Relaxed structures: P-3m1 SrMg2Sb2(10-11) on P63mc InN(10-10)

2 cells of SrMg2Sb2(10-11) on 4 of InN(10-10), with [1-210] along [2-42-3]; the film is strained by +1.7% and −4.2% in the plane and +0.8% along its normal. The learned potential PET-MAD placed the film on the substrate, for up to three pairs of terminations. DFT then relaxed up to 6 Å on each side of the interface, with the rest of the substrate held and the rest of the film rigid, and the same atoms of each slab alone.

The interface (64 In, 28 Mg, 64 N, 28 Sb and 14 Sr atoms), relaxed in r2SCAN+rVV10:
198
Lattice="7.0808 5.723 0 -7.0808 5.723 0 0 0 61.44" pbc="T T F"
N -1.771 3.538 6.727
N 1.769 3.538 6.727
N -1.771 9.261 6.727
N 1.769 9.261 6.727
In -5.313 5.551 7.015
In -1.772 5.551 7.015
In 1.768 5.551 7.015
In 5.309 5.551 7.015
N -0.002 0.724 7.741
In -3.54 2.881 7.658
In 0 2.881 7.658
In 3.54 2.881 7.658
N -3.542 6.447 7.741
N -0.002 6.447 7.741
N 3.539 6.447 7.741
In 0 8.604 7.658
N -3.541 3.559 9.775
N -0.001 3.559 9.775
N 3.54 3.559 9.775
In -3.541 5.714 9.843
In -0.001 5.714 9.843
In 3.539 5.714 9.843
N -0.001 9.282 9.775
In -0.001 11.437 9.843
In -1.771 2.888 10.792
In 1.77 2.888 10.792
N -5.312 6.438 10.803
N -1.772 6.438 10.803
N 1.769 6.438 10.803
N 5.309 6.438 10.803
In -1.771 8.611 10.792
In 1.77 8.611 10.792
N -1.77 3.566 12.848
N 1.77 3.566 12.848
In -5.311 5.734 12.848
In -1.77 5.734 12.848
In 1.77 5.734 12.848
In 5.311 5.734 12.848
N -1.77 9.289 12.848
N 1.77 9.289 12.848
N 0 0.705 13.87
In -3.54 2.872 13.87
In 0 2.872 13.87
In 3.54 2.872 13.87
N -3.54 6.428 13.87
N 0 6.428 13.87
N 3.54 6.428 13.87
In 0 8.595 13.87
In 0 0.011 15.914
N -3.54 3.566 15.914
N 0 3.566 15.914
N 3.54 3.566 15.914
In -3.54 5.734 15.914
In 0 5.734 15.914
In 3.54 5.734 15.914
N 0 9.289 15.914
In -1.77 2.872 16.936
In 1.77 2.872 16.936
N -5.311 6.428 16.936
N -1.77 6.428 16.936
N 1.77 6.428 16.936
N 5.311 6.428 16.936
In -1.77 8.595 16.936
In 1.77 8.595 16.936
N -1.77 3.566 18.98
N 1.77 3.566 18.98
In -5.311 5.734 18.98
In -1.77 5.734 18.98
In 1.77 5.734 18.98
In 5.311 5.734 18.98
N -1.77 9.289 18.98
N 1.77 9.289 18.98
N 0 0.705 20.002
In -3.54 2.872 20.002
In 0 2.872 20.002
In 3.54 2.872 20.002
N -3.54 6.428 20.002
N 0 6.428 20.002
N 3.54 6.428 20.002
In 0 8.595 20.002
In 0 0.011 22.046
N -3.54 3.566 22.046
N 0 3.566 22.046
N 3.54 3.566 22.046
In -3.54 5.734 22.046
In 0 5.734 22.046
In 3.54 5.734 22.046
N 0 9.289 22.046
In -1.77 2.872 23.068
In 1.77 2.872 23.068
N -5.311 6.428 23.068
N -1.77 6.428 23.068
N 1.77 6.428 23.068
N 5.311 6.428 23.068
In -1.77 8.595 23.068
In 1.77 8.595 23.068
N -1.79 3.57 25.095
N 1.784 3.57 25.123
In -5.314 5.729 25.101
In -1.782 5.738 25.107
In 1.782 5.743 25.119
In 5.301 5.733 25.119
N -1.753 9.292 25.108
N 1.785 9.281 25.133
N -0.001 0.699 26.117
In -0.023 2.861 26.061
N -3.554 6.445 26.103
N -0.007 6.434 26.092
In 3.558 8.548 26.135
In -3.506 8.608 26.118
In 0.004 8.592 26.135
N 3.545 6.386 26.18
N -0.047 3.582 28.111
In -3.601 5.713 28.138
In -0.009 5.743 28.136
In -0.01 0.039 28.184
N -3.444 3.543 28.174
N 3.62 3.575 28.229
N -0.055 9.304 28.2
In 3.544 5.766 28.298
In 1.749 2.795 28.825
N -1.817 6.246 29.13
N 1.716 6.565 29.107
In 1.801 8.733 29.108
In -1.71 2.737 29.245
N -5.314 6.481 29.231
In -1.745 8.382 29.222
N 5.337 6.336 29.281
Mg -2.136 5.346 30.961
Mg 1.426 6.705 31.073
Sr 6.039 5.4 31.521
Sb -4.78 4.21 31.739
Sb -0.788 2.921 32.086
Sr -4.61 7.554 32.083
Sb -1.124 7.724 32.072
Sb 2.96 5.126 32.614
Mg 3.678 7.891 33.198
Mg 0.212 5.242 33.332
Mg -5.243 4.662 34.593
Mg -1.724 7.799 34.804
Sb -4.389 7.31 35.461
Sb -0.778 10.319 35.539
Sr -0.514 2.19 35.778
Sr 3.075 5.03 35.86
Sb -0.192 5.574 36.057
Sb 3.349 8.435 36.057
Mg -2.862 5.32 36.876
Mg 0.678 8.181 36.876
Mg 2.478 2.025 38.336
Mg 6.018 4.886 38.336
Sb -0.192 1.768 39.151
Sb 3.349 4.63 39.151
Sr 0.125 5.149 39.426
Sr 3.666 8.01 39.426
Sb -3.098 5.673 39.704
Sb 0.442 8.535 39.704
Mg -5.769 5.419 40.523
Mg -2.229 8.281 40.523
Mg -0.429 2.125 41.983
Mg 3.112 4.986 41.983
Sb 0.442 4.729 42.798
Sb 3.983 7.591 42.798
Sr -2.781 5.248 43.073
Sr 0.759 8.11 43.073
Sb -6.005 5.773 43.351
Sb -2.464 8.635 43.351
Mg 1.946 2.658 44.17
Mg 5.486 5.519 44.17
Mg 0.205 5.086 45.629
Mg 3.746 7.948 45.629
Sb -2.464 4.829 46.445
Sb 1.076 7.691 46.445
Sr -5.688 5.348 46.719
Sr -2.147 8.21 46.719
Sb 1.71 3.011 46.998
Sb 5.251 5.873 46.998
Mg -0.961 2.758 47.817
Mg 2.58 5.619 47.817
Mg -2.701 5.186 49.276
Mg 0.839 8.047 49.276
Sb -5.37 4.929 50.092
Sb -1.83 7.791 50.092
Sr 2.027 2.568 50.377
Sr 5.568 5.43 50.377
Sb -1.207 3.12 50.648
Sb 2.333 5.981 50.648
Mg -0.352 5.742 51.479
Mg 3.189 8.603 51.479
Mg -5.691 5.367 52.882
Mg -2.15 8.229 52.882
Sb 2.304 2.19 53.803
Sb 5.845 5.051 53.803
Sr -0.892 2.679 53.946
Sr 2.649 5.541 53.946
Sb -0.56 6.088 54.329
Sb 2.981 8.949 54.329
Mg -3.24 5.826 54.754
Mg 0.3 8.687 54.754

The strained slab of P-3m1 SrMg2Sb2(10-11) alone (28 Mg, 28 Sb and 14 Sr atoms), relaxed in r2SCAN+rVV10:
70
Lattice="7.0808 5.723 0 -7.0808 5.723 0 0 0 38.4" pbc="T T F"
Mg -2.297 4.68 7.52
Mg 1.243 7.542 7.52
Sb -4.976 4.417 7.946
Sb -1.435 7.278 7.946
Sr 2.434 2.094 8.328
Sr 5.974 4.956 8.328
Sb -0.762 2.588 8.473
Sb 2.778 5.45 8.473
Mg 0.152 5.135 9.394
Mg 3.692 7.996 9.394
Mg -5.186 4.758 10.799
Mg -1.645 7.62 10.799
Sb -4.333 7.381 11.628
Sb -0.793 10.242 11.628
Sr -0.488 2.198 11.897
Sr 3.052 5.06 11.897
Sb -0.172 5.566 12.183
Sb 3.369 8.428 12.183
Mg -2.842 5.312 13.002
Mg 0.698 8.174 13.002
Mg 2.498 2.018 14.461
Mg 6.038 4.879 14.461
Sb -0.172 1.761 15.277
Sb 3.369 4.622 15.277
Sr 0.145 5.141 15.552
Sr 3.686 8.003 15.552
Sb -3.078 5.666 15.83
Sb 0.462 8.528 15.83
Mg -5.749 5.412 16.649
Mg -2.209 8.274 16.649
Mg -0.409 2.118 18.108
Mg 3.132 4.979 18.108
Sb 0.462 4.722 18.924
Sb 4.003 7.584 18.924
Sr -2.761 5.241 19.198
Sr 0.779 8.103 19.198
Sb -5.985 5.766 19.477
Sb -2.444 8.627 19.477
Mg 1.966 2.651 20.296
Mg 5.506 5.512 20.296
Mg 0.225 5.079 21.755
Mg 3.766 7.94 21.755
Sb -2.444 4.822 22.571
Sb 1.096 7.684 22.571
Sr -5.668 5.341 22.845
Sr -2.127 8.203 22.845
Sb 1.73 3.004 23.124
Sb 5.27 5.866 23.124
Mg -0.941 2.75 23.942
Mg 2.6 5.612 23.942
Mg -2.681 5.179 25.402
Mg 0.859 8.04 25.402
Sb -5.351 4.922 26.217
Sb -1.81 7.784 26.217
Sr 2.047 2.561 26.503
Sr 5.588 5.423 26.503
Sb -1.187 3.112 26.774
Sb 2.353 5.974 26.774
Mg -0.332 5.735 27.604
Mg 3.209 8.596 27.604
Mg -5.671 5.36 29.007
Mg -2.13 8.221 29.007
Sb 2.324 2.183 29.929
Sb 5.865 5.044 29.929
Sr -0.871 2.672 30.072
Sr 2.669 5.534 30.072
Sb -0.54 6.081 30.454
Sb 3.001 8.942 30.454
Mg -3.22 5.819 30.88
Mg 0.32 8.68 30.88
